Relaxed structures from a DFT study of Mg substituting for Sc at the Σ5 (210)[001] symmetric tilt grain boundary in L12 Al3Sc

They can include metastable forms and reference structures, such as a clean host or a free molecule. Learned potentials proposed many of the starting structures, and made any amorphous part.

A slab (Al126MgSc41), relaxed in r2SCAN with the first 24 atoms held:
168
Lattice="12.2598 0 0 0 9.1379 0 0 0 38.92" pbc="T T F"
Al 0.001 6.84 17.536
Al 4.088 6.84 17.536
Al 8.174 6.84 17.536
Al 2.044 8.568 18.208
Al 6.131 8.568 18.208
Al 10.217 8.568 18.208
Sc 0.001 3.914 18.576
Sc 4.088 3.914 18.576
Sc 8.174 3.914 18.576
Al 2.044 6.105 19.265
Al 6.131 6.105 19.265
Al 10.217 6.105 19.265
Al 2.044 1.536 19.653
Al 6.131 1.536 19.653
Al 10.217 1.536 19.653
Sc 0.001 8.483 20.342
Sc 4.088 8.483 20.342
Sc 8.174 8.483 20.342
Al 2.044 3.999 20.71
Al 6.131 3.999 20.71
Al 10.217 3.999 20.71
Al 0.001 2.271 21.382
Al 4.088 2.271 21.382
Al 8.174 2.271 21.382
Mg 12.255 6.027 5.615
Al 2.087 7.692 6.481
Al 6.125 7.699 6.487
Al 10.164 7.692 6.481
Sc 12.256 0.408 7.272
Sc 4.098 0.459 7.291
Sc 8.155 0.459 7.291
Al 2.045 5.101 7.39
Al 10.206 5.1 7.391
Al 6.125 5.122 7.456
Al 4.08 6.79 8.115
Al 8.173 6.79 8.115
Al 2.04 2.28 8.258
Al 6.128 2.302 8.271
Al 10.218 2.279 8.258
Al 12.257 6.856 8.313
Al 6.127 8.644 9.119
Al 2.038 8.66 9.143
Al 10.216 8.659 9.142
Sc 4.074 4.113 9.224
Sc 8.181 4.111 9.223
Sc 12.257 4.118 9.208
Al 4.086 1.374 10.046
Al 8.169 1.374 10.046
Al 12.257 1.385 10.044
Al 6.127 5.947 10.114
Al 2.033 5.96 10.106
Al 10.221 5.96 10.107
Al 2.034 3.199 11.007
Al 6.128 3.192 11.01
Al 10.221 3.198 11.007
Sc 4.082 7.78 11.003
Sc 8.173 7.78 11.003
Sc 12.257 7.799 11.044
Al 2.044 0.478 11.906
Al 6.128 0.469 11.911
Al 10.212 0.478 11.907
Al 4.085 5.04 11.942
Al 8.169 5.04 11.942
Al 12.257 5.042 11.947
Sc 4.083 2.299 12.84
Sc 8.172 2.299 12.839
Sc 12.258 2.302 12.849
Al 6.128 6.861 12.85
Al 2.044 6.86 12.853
Al 10.212 6.86 12.853
Al 2.04 4.127 13.794
Al 6.128 4.127 13.791
Al 10.216 4.127 13.794
Al 4.084 8.692 13.76
Al 8.171 8.692 13.76
Al 12.257 8.696 13.767
Al 2.043 1.37 14.645
Al 6.128 1.365 14.641
Al 10.212 1.37 14.645
Sc 4.086 5.962 14.716
Sc 8.171 5.962 14.716
Sc 12.258 5.965 14.723
Al 0 3.233 15.622
Al 4.087 3.231 15.618
Al 8.171 3.231 15.618
Al 2.043 7.779 15.585
Al 6.128 7.779 15.581
Al 10.212 7.779 15.584
Sc 0 0.467 16.502
Sc 4.088 0.465 16.503
Sc 8.172 0.465 16.503
Al 2.044 5.037 16.596
Al 6.129 5.035 16.594
Al 10.215 5.037 16.596
Al 2.044 2.368 17.192
Al 6.13 2.367 17.193
Al 10.216 2.368 17.192
Al 2.044 6.943 21.725
Al 6.13 6.944 21.727
Al 10.216 6.943 21.725
Al 2.044 0.471 22.322
Al 6.128 0.473 22.323
Al 10.213 0.471 22.322
Sc 0 5.04 22.41
Sc 4.089 5.04 22.406
Sc 8.171 5.04 22.406
Al 2.044 3.216 23.331
Al 6.127 3.215 23.334
Al 10.211 3.216 23.331
Al -0.001 7.807 23.295
Al 4.085 7.805 23.301
Al 8.174 7.805 23.301
Sc 4.087 1.4 24.202
Sc 8.168 1.4 24.201
Sc 12.257 1.403 24.199
Al 2.043 5.945 24.27
Al 6.127 5.944 24.278
Al 10.211 5.945 24.27
Al 2.043 8.704 25.116
Al 6.128 8.704 25.129
Al 10.211 8.704 25.117
Al 4.086 4.133 25.154
Al 8.168 4.133 25.154
Al 12.257 4.138 25.151
Al 2.046 2.306 26.058
Al 6.128 2.304 26.066
Al 10.209 2.306 26.057
Sc 4.081 6.872 26.081
Sc 8.174 6.872 26.082
Sc 12.257 6.878 26.064
Al 12.256 0.484 26.948
Al 4.085 0.48 26.972
Al 8.167 0.481 26.972
Al 2.036 5.057 27.024
Al 6.128 5.058 27.021
Al 10.219 5.057 27.026
Sc 4.085 3.228 27.901
Sc 8.167 3.229 27.902
Sc 12.256 3.224 27.879
Al 2.032 7.775 27.899
Al 6.127 7.787 27.918
Al 10.223 7.776 27.9
Al 2.034 1.415 28.773
Al 6.127 1.402 28.802
Al 10.217 1.417 28.774
Al 12.256 5.943 28.923
Al 4.081 5.96 28.883
Al 8.171 5.96 28.883
Sc 12.256 8.737 29.636
Sc 4.038 8.716 29.705
Sc 8.214 8.716 29.706
Al 6.126 4.096 29.796
Al 1.994 4.153 29.832
Al 10.259 4.151 29.832
Al 1.973 6.844 30.637
Al 10.282 6.843 30.638
Al 6.126 6.92 30.641
Al 4.072 2.263 30.825
Al 8.18 2.262 30.823
Al 12.256 2.344 30.786
Al 1.954 0.646 31.426
Al 6.124 0.57 31.421
Al 10.295 0.645 31.429
Sc 4.11 5.058 31.639
Sc 8.143 5.059 31.639
Al 6.127 3.157 32.422
Al 2.02 3.303 32.427
Al 10.227 3.3 32.429
